Relaxed crystal structures

AgC5N6H3 (P21/c), relaxed in r2SCAN+D4:
{"group": "P2_1/c", "cell": {"a": 3.44, "b": 12.523, "c": 14.438, "beta": 90.67}, "sites": [["Ag", "4e", 0.2433, 0.2005, 0.2831], ["C", "4e", 0.0832, 0.6709, 0.534], ["C", "4e", 0.0804, 0.6493, 0.4397], ["C", "4e", 0.131, 0.1598, 0.4955], ["C", "4e", 0.1407, 0.1823, 0.5901], ["C", "4e", 0.2772, 0.1031, 0.6561], ["N", "4e", 0.0317, 0.2221, 0.1226], ["N", "4e", 0.0216, 0.2331, 0.4338], ["N", "4e", 0.355, 0.124, 0.7454], ["N", "4e", 0.3523, 0.0015, 0.6357], ["N", "4e", 0.4791, 0.0329, 0.7819], ["N", "4e", 0.4756, 0.5402, 0.2155], ["H", "4e", 0.1736, 0.6118, 0.5849], ["H", "4e", 0.1733, 0.5727, 0.4126], ["H", "4e", 0.2201, 0.0827, 0.4697]]}

AgOCN (P21/m), relaxed in r2SCAN+D4:
{"group": "P2_1/m", "cell": {"a": 5.609, "b": 6.164, "c": 3.302, "beta": 86.99}, "sites": [["Ag", "2a", 0, 0, 0], ["N", "2e", 0.2235, 0.25, 0.2002], ["C", "2e", 0.4225, 0.25, 0.3157], ["O", "2e", 0.6178, 0.25, 0.4377]]}

AgSc(CO3)2 (R-3), relaxed in r2SCAN+D4:
{"group": "R-3", "cell": {"a": 4.935, "c": 16.07}, "sites": [["Ag", "3a", 0, 0, 0], ["Sc", "3b", 0, 0, 0.5], ["C", "6c", 0, 0, 0.2408], ["O", "18f", 0.2338, -0.046, 0.2414]]}

AgRh(CO3)2 (R-3), relaxed in r2SCAN+D4:
{"group": "R-3", "cell": {"a": 4.731, "c": 16.703}, "sites": [["Ag", "3a", 0, 0, 0], ["Rh", "3b", 0, 0, 0.5], ["C", "6c", 0, 0, 0.2339], ["O", "18f", 0.2608, -0.0204, 0.2359]]}

AgCO2 (P21/c), relaxed in r2SCAN+D4:
{"group": "P2_1/c", "cell": {"a": 3.251, "b": 6.351, "c": 9.359, "beta": 102.18}, "sites": [["Ag", "4e", 0.6335, 0.4948, 0.1531], ["C", "4e", 0.0967, 0.1112, -0.003], ["O", "4e", 0.3467, 0.1726, 0.1106], ["O", "4e", -0.0076, 0.2114, -0.1204]]}

LiAg(CO3)2 (P-1), relaxed in r2SCAN+D4:
{"group": "P-1", "cell": {"a": 4.564, "b": 4.78, "c": 5.642, "alpha": 91.01, "beta": 67.51, "gamma": 115.91}, "sites": [["Ag", "1a", 0, 0, 0], ["Li", "1g", 0, 0.5, 0.5], ["C", "2i", 0.471, 0.2238, 0.2503], ["O", "2i", 0.7627, 0.2317, 0.2464], ["O", "2i", 0.2319, 0.955, 0.2333], ["O", "2i", 0.4319, 0.4647, 0.2759]]}

AgRh(CO3)2 (P-31c), relaxed in r2SCAN+D4:
{"group": "P-31c", "cell": {"a": 4.722, "c": 11.238}, "sites": [["Ag", "2c", "1/3", "2/3", 0.25], ["Rh", "2b", 0, 0, 0], ["C", "4f", "2/3", "1/3", 0.0997], ["O", "12i", 0.9289, 0.3146, 0.1027]]}

LiAgC2 (P-6m2), relaxed in r2SCAN+D4:
{"group": "P-6m2", "cell": {"a": 3.739, "c": 5.309}, "sites": [["Ag", "1a", 0, 0, 0], ["Li", "1d", "1/3", "2/3", 0.5], ["C", "2g", 0, 0, 0.3834]]}

AgRh(CO3)2 (P63/m), relaxed in r2SCAN+D4:
{"group": "P6_3/m", "cell": {"a": 4.715, "c": 11.262}, "sites": [["Ag", "2c", "1/3", "2/3", 0.25], ["Rh", "2b", 0, 0, 0], ["C", "4f", "2/3", "1/3", 0.0997], ["O", "12i", 0.9296, 0.3153, 0.1026]]}

AgRh(CO3)2 (P63/m), relaxed in r2SCAN:
{"group": "P6_3/m", "cell": {"a": 4.724, "c": 11.36}, "sites": [["Ag", "2c", "1/3", "2/3", 0.25], ["Rh", "2b", 0, 0, 0], ["C", "4f", "2/3", "1/3", 0.099], ["O", "12i", 0.9291, 0.315, 0.102]]}

AgRh(CO3)2 (R-3c), relaxed in r2SCAN+D4:
{"group": "R-3c", "cell": {"a": 4.721, "c": 33.498}, "sites": [["Ag", "6a", 0, 0, 0.25], ["Rh", "6b", 0, 0, 0], ["C", "12c", 0, 0, 0.367], ["O", "36f", 0.0715, 0.686, 0.0346]]}

AgRh(CO3)2 (P-3c1), relaxed in r2SCAN+D4:
{"group": "P-3c1", "cell": {"a": 4.654, "c": 12.156}, "sites": [["Ag", "2a", 0, 0, 0.25], ["Rh", "2b", 0, 0, 0], ["C", "4d", "2/3", "1/3", 0.0953], ["O", "12g", 0.9367, 0.3215, 0.0976]]}
